Relaxed structures: C2/m NbTe2(20-1) on Fm-3m TaN(100)

3 cells of NbTe2(20-1) on 11 of TaN(100), with [112] along [01-2]; the film is strained by +3.6% and −4.8% in the plane and +0.7% along its normal. The learned potential PET-MAD placed the film on the substrate, for up to three pairs of terminations. DFT then relaxed up to 6 Å on each side of the interface, with the rest of the substrate held and the rest of the film rigid, and the same atoms of each slab alone.

The interface (66 N, 18 Nb, 66 Ta and 36 Te atoms), relaxed in r2SCAN+rVV10:
186
Lattice="3.1032 9.3095 0 -9.3095 6.2063 0 0 0 38.4" pbc="T T F"
N -3.381 3.003 6.793
N -0.277 3.003 6.793
N -6.484 6.106 6.793
N -3.381 6.106 6.793
N -0.277 6.106 6.793
N -6.484 9.209 6.793
N -3.381 9.209 6.793
N -0.277 9.209 6.793
N 2.826 9.209 6.793
N -6.484 12.312 6.793
N -3.381 12.312 6.793
Ta -1.831 1.448 7.154
Ta -4.934 4.551 7.154
Ta -1.831 4.551 7.154
Ta 1.272 4.551 7.154
Ta -8.037 7.654 7.154
Ta -4.934 7.654 7.154
Ta -1.831 7.654 7.154
Ta 1.272 7.654 7.154
Ta -4.934 10.757 7.154
Ta -1.831 10.757 7.154
Ta -4.934 13.86 7.154
Ta -3.341 3.025 9.08
Ta -0.238 3.025 9.08
Ta -6.444 6.128 9.08
Ta -3.341 6.128 9.08
Ta -0.238 6.128 9.08
Ta -6.444 9.231 9.08
Ta -3.341 9.231 9.08
Ta -0.238 9.231 9.08
Ta 2.865 9.231 9.08
Ta -6.444 12.334 9.08
Ta -3.341 12.334 9.08
N -1.789 1.476 9.331
N -4.892 4.58 9.331
N -1.789 4.58 9.331
N 1.314 4.58 9.331
N -7.995 7.683 9.331
N -4.892 7.683 9.331
N -1.789 7.683 9.331
N 1.314 7.683 9.331
N -4.892 10.786 9.331
N -1.789 10.786 9.331
N -4.892 13.889 9.331
N -3.404 3.011 11.335
N -0.301 3.011 11.335
N -6.507 6.114 11.335
N -3.404 6.114 11.335
N -0.301 6.114 11.335
N -6.507 9.217 11.335
N -3.404 9.217 11.335
N -0.301 9.217 11.335
N 2.802 9.217 11.335
N -6.507 12.32 11.335
N -3.404 12.32 11.335
Ta -1.844 1.462 11.546
Ta -4.947 4.565 11.546
Ta -1.844 4.565 11.546
Ta 1.259 4.565 11.546
Ta -8.05 7.668 11.546
Ta -4.947 7.668 11.546
Ta -1.844 7.668 11.546
Ta 1.259 7.668 11.546
Ta -4.947 10.771 11.546
Ta -1.844 10.771 11.546
Ta -4.947 13.874 11.546
Ta -3.078 3.223 13.526
Ta -0.001 3.205 13.52
Ta -9.271 6.284 13.521
Ta -6.18 6.287 13.521
Ta -3.056 6.274 13.514
Ta 0.02 6.311 13.527
Ta -6.155 9.401 13.528
Ta -3.085 9.418 13.523
Ta 0.012 9.376 13.509
Ta -6.188 12.507 13.524
Ta -3.065 12.505 13.52
N -7.733 7.854 13.731
N -1.549 1.632 13.758
N -4.642 4.755 13.836
N -1.523 4.758 13.845
N 1.562 4.756 13.791
N -4.615 7.828 13.78
N -1.556 7.843 13.818
N 1.578 7.85 13.792
N -4.628 10.974 13.804
N -1.523 10.962 13.786
N -4.623 14.041 13.823
N -0.175 3.105 15.747
N -0.05 9.206 15.723
N 0.044 0.157 15.761
N -3.174 3.147 15.85
N -3.101 6.22 15.818
N -6.293 6.34 15.796
N -6.123 9.366 15.79
N -3.174 9.436 15.776
N -6.339 12.474 15.812
N 0.001 6.267 15.91
Ta -7.813 8.018 15.902
N -3.089 12.447 15.86
Ta -1.678 1.467 15.955
Ta 1.471 4.583 16.001
Ta -4.603 7.792 15.989
Ta 1.608 7.872 16.028
Ta -1.524 10.774 15.984
Ta -4.758 11.05 16.046
Ta -4.734 14.018 16.036
Ta -1.562 4.68 16.086
Ta -4.75 4.776 16.061
Ta -1.651 7.807 16.058
Ta -3.023 3.243 18.004
Ta 0.01 3.245 18.005
Ta -6.133 6.293 17.996
N -7.767 7.813 17.959
Ta -3.107 9.231 18.047
Ta -6.159 9.488 17.979
Ta -0.006 9.561 17.996
Ta -6.195 15.407 18.008
N -1.444 1.645 18.064
Ta -0.045 6.432 18.145
N -1.6 11.027 18.081
Ta -6.131 12.307 18.094
Ta -3.118 12.597 18.133
N 1.521 4.784 18.194
Ta -3.111 6.104 18.154
N -4.652 7.796 18.179
N 1.524 7.793 18.202
N -4.482 10.893 18.21
N -4.645 4.67 18.333
N -1.461 4.785 18.346
N -1.551 7.832 18.288
N -4.625 14.029 18.297
Te 0.016 10.674 20.725
Te 0.101 3.122 20.833
Te -6.247 7.392 20.78
Te -3.132 9.17 20.866
Te -6.223 15.098 20.866
Te -3.086 5.37 21.13
Te -6.118 11.34 21.112
Te 0.024 6.816 21.239
Te -2.968 12.856 21.163
Nb -1.894 2.927 22.682
Nb -1.832 10.631 22.732
Nb 1.052 4.596 22.821
Nb -5.309 5.887 22.814
Nb -8.202 7.528 22.791
Nb -2.296 7.522 22.846
Nb -5.15 8.976 22.756
Nb 1.112 9.171 22.789
Nb -5.132 13.582 22.772
Te -4.123 11.273 24.219
Te -4.106 3.619 24.25
Te -1.15 5.237 24.322
Te 1.996 6.899 24.342
Te -0.957 8.995 24.715
Te -0.968 1.46 24.755
Te -7.238 5.718 24.798
Te -4.161 7.357 24.833
Te -7.15 9.312 24.77
Te 0.097 7.272 27.632
Te -3.006 9.341 27.632
Te -6.109 11.41 27.632
Te -0.001 10.918 27.691
Te -3.104 12.987 27.691
Te -6.207 15.056 27.691
Te 0.044 3.462 28.159
Te -3.059 5.531 28.159
Te -6.162 7.6 28.159
Nb 1.293 5.693 29.542
Nb -1.81 7.761 29.542
Nb -4.913 9.83 29.542
Nb 1.049 9.11 29.622
Nb -2.054 11.179 29.622
Nb -5.157 13.248 29.622
Nb -2.307 3.217 29.667
Nb -5.41 5.286 29.667
Nb -8.513 7.354 29.667
Te -1.061 5.459 31.086
Te -4.164 7.528 31.086
Te -7.267 9.596 31.086
Te -1.093 1.663 31.59
Te -4.196 3.732 31.59
Te -7.299 5.8 31.59
Te 2.084 7.269 31.554
Te -1.019 9.337 31.554
Te -4.122 11.406 31.554

The slab of Fm-3m TaN(100) alone (66 N and 66 Ta atoms), relaxed in r2SCAN+rVV10:
132
Lattice="3.1032 9.3095 0 -9.3095 6.2063 0 0 0 25.6" pbc="T T F"
N -3.381 3.003 7.028
N -0.277 3.003 7.028
N -6.484 6.106 7.028
N -3.381 6.106 7.028
N -0.277 6.106 7.028
N -6.484 9.209 7.028
N -3.381 9.209 7.028
N -0.277 9.209 7.028
N 2.826 9.209 7.028
N -6.484 12.312 7.028
N -3.381 12.312 7.028
Ta -1.831 1.448 7.389
Ta -4.934 4.551 7.389
Ta -1.831 4.551 7.389
Ta 1.272 4.551 7.389
Ta -8.037 7.654 7.389
Ta -4.934 7.654 7.389
Ta -1.831 7.654 7.389
Ta 1.272 7.654 7.389
Ta -4.934 10.757 7.389
Ta -1.831 10.757 7.389
Ta -4.934 13.86 7.389
Ta -3.341 3.025 9.314
Ta -0.238 3.025 9.314
Ta -6.444 6.128 9.314
Ta -3.341 6.128 9.314
Ta -0.238 6.128 9.314
Ta -6.444 9.231 9.314
Ta -3.341 9.231 9.314
Ta -0.238 9.231 9.314
Ta 2.865 9.231 9.314
Ta -6.444 12.334 9.314
Ta -3.341 12.334 9.314
N -1.789 1.476 9.566
N -4.892 4.58 9.566
N -1.789 4.58 9.566
N 1.314 4.58 9.566
N -7.995 7.683 9.566
N -4.892 7.683 9.566
N -1.789 7.683 9.566
N 1.314 7.683 9.566
N -4.892 10.786 9.566
N -1.789 10.786 9.566
N -4.892 13.889 9.566
N -3.404 3.011 11.569
N -0.301 3.011 11.569
N -6.507 6.114 11.569
N -3.404 6.114 11.569
N -0.301 6.114 11.569
N -6.507 9.217 11.569
N -3.404 9.217 11.569
N -0.301 9.217 11.569
N 2.802 9.217 11.569
N -6.507 12.32 11.569
N -3.404 12.32 11.569
Ta -1.844 1.462 11.78
Ta -4.947 4.565 11.78
Ta -1.844 4.565 11.78
Ta 1.259 4.565 11.78
Ta -8.05 7.668 11.78
Ta -4.947 7.668 11.78
Ta -1.844 7.668 11.78
Ta 1.259 7.668 11.78
Ta -4.947 10.771 11.78
Ta -1.844 10.771 11.78
Ta -4.947 13.874 11.78
Ta 0.019 0.123 13.744
Ta -3.082 3.224 13.745
Ta 0.019 3.228 13.745
Ta -6.185 6.33 13.745
Ta -3.086 6.33 13.744
Ta 0.021 6.329 13.745
Ta -6.189 9.431 13.744
Ta -3.083 9.432 13.746
Ta 0.018 9.434 13.744
Ta -6.187 12.539 13.745
Ta -3.087 12.536 13.745
N -1.54 1.669 14.047
N -4.644 4.772 14.045
N -1.543 4.774 14.047
N 1.563 4.774 14.047
N -7.75 7.876 14.048
N -4.645 7.878 14.047
N -1.54 7.875 14.046
N 1.56 7.877 14.048
N -4.646 10.979 14.046
N -1.543 10.981 14.046
N -4.644 14.085 14.047
N -0.073 0.062 16.024
N -3.181 3.164 16.019
N -0.074 3.163 16.018
N -6.282 6.27 16.016
N -3.174 6.265 16.019
N -0.075 6.268 16.023
N -6.277 9.37 16.023
N -3.181 9.371 16.016
N -0.072 9.367 16.018
N -6.28 12.476 16.017
N -3.173 12.472 16.021
Ta -1.623 1.621 16.247
Ta -4.725 4.73 16.245
Ta -1.617 4.719 16.247
Ta 1.483 4.724 16.247
Ta -7.825 7.831 16.247
Ta -4.721 7.823 16.247
Ta -1.623 7.83 16.245
Ta 1.486 7.827 16.248
Ta -4.724 10.935 16.246
Ta -1.618 10.923 16.246
Ta -4.721 14.034 16.247
Ta -3.017 3.29 18.172
Ta 0.081 3.292 18.172
Ta -9.226 6.385 18.175
Ta -6.122 6.387 18.171
Ta -3.024 6.393 18.172
Ta 0.088 6.391 18.174
Ta -6.127 9.486 18.174
Ta -3.019 9.493 18.171
Ta 0.08 9.502 18.172
Ta -6.123 12.595 18.172
Ta -3.025 12.592 18.173
N -1.483 1.725 18.563
N -4.588 4.825 18.562
N -1.485 4.832 18.563
N -7.691 7.929 18.563
N -4.589 7.929 18.566
N -1.484 7.93 18.561
N 1.619 7.933 18.564
N -7.69 11.033 18.567
N -4.588 11.031 18.563
N -1.486 11.036 18.563
N -4.588 14.134 18.567

The strained slab of C2/m NbTe2(20-1) alone (18 Nb and 36 Te atoms), relaxed in r2SCAN+rVV10:
54
Lattice="3.1032 9.3095 0 -9.3095 6.2063 0 0 0 24" pbc="T T F"
Te -0.158 2.565 6.618
Te -6.509 6.784 6.568
Te -3.384 8.462 6.586
Te -0.227 10.165 6.569
Te -6.527 14.413 6.627
Te -6.287 10.552 6.803
Te -3.354 4.593 7.046
Te -0.251 6.278 7.042
Te -3.307 12.26 7
Nb -2.127 2.356 8.546
Nb -2.198 10.009 8.537
Nb 0.996 4.085 8.58
Nb -5.631 5.197 8.621
Nb -8.526 6.878 8.594
Nb -2.489 6.867 8.645
Nb -5.463 8.366 8.585
Nb 0.83 8.509 8.618
Nb -5.608 12.788 8.607
Te -4.403 2.947 10.103
Te -1.337 4.61 10.12
Te -4.406 10.578 10.115
Te 1.66 6.323 10.32
Te -1.259 8.405 10.526
Te -4.465 14.319 10.544
Te -4.418 6.671 10.598
Te -7.434 8.647 10.553
Te 1.875 10.124 10.593
Te -0.246 6.635 13.443
Te -3.349 8.704 13.443
Te -6.452 10.773 13.443
Te -0.344 10.281 13.502
Te -3.447 12.35 13.502
Te -6.55 14.419 13.502
Te -0.299 2.825 13.97
Te -3.402 4.894 13.97
Te -6.505 6.963 13.97
Nb 0.951 5.056 15.353
Nb -2.152 7.125 15.353
Nb 0.706 8.473 15.432
Nb -5.256 9.193 15.353
Nb -2.397 10.542 15.432
Nb -5.5 12.611 15.432
Nb -2.65 2.58 15.477
Nb -5.753 4.649 15.477
Nb -8.856 6.717 15.477
Te -1.404 4.822 16.897
Te -4.507 6.891 16.897
Te -7.61 8.959 16.897
Te -1.436 1.026 17.401
Te -4.539 3.094 17.401
Te -7.642 5.163 17.401
Te 1.741 6.631 17.365
Te -1.362 8.7 17.365
Te -4.465 10.769 17.365
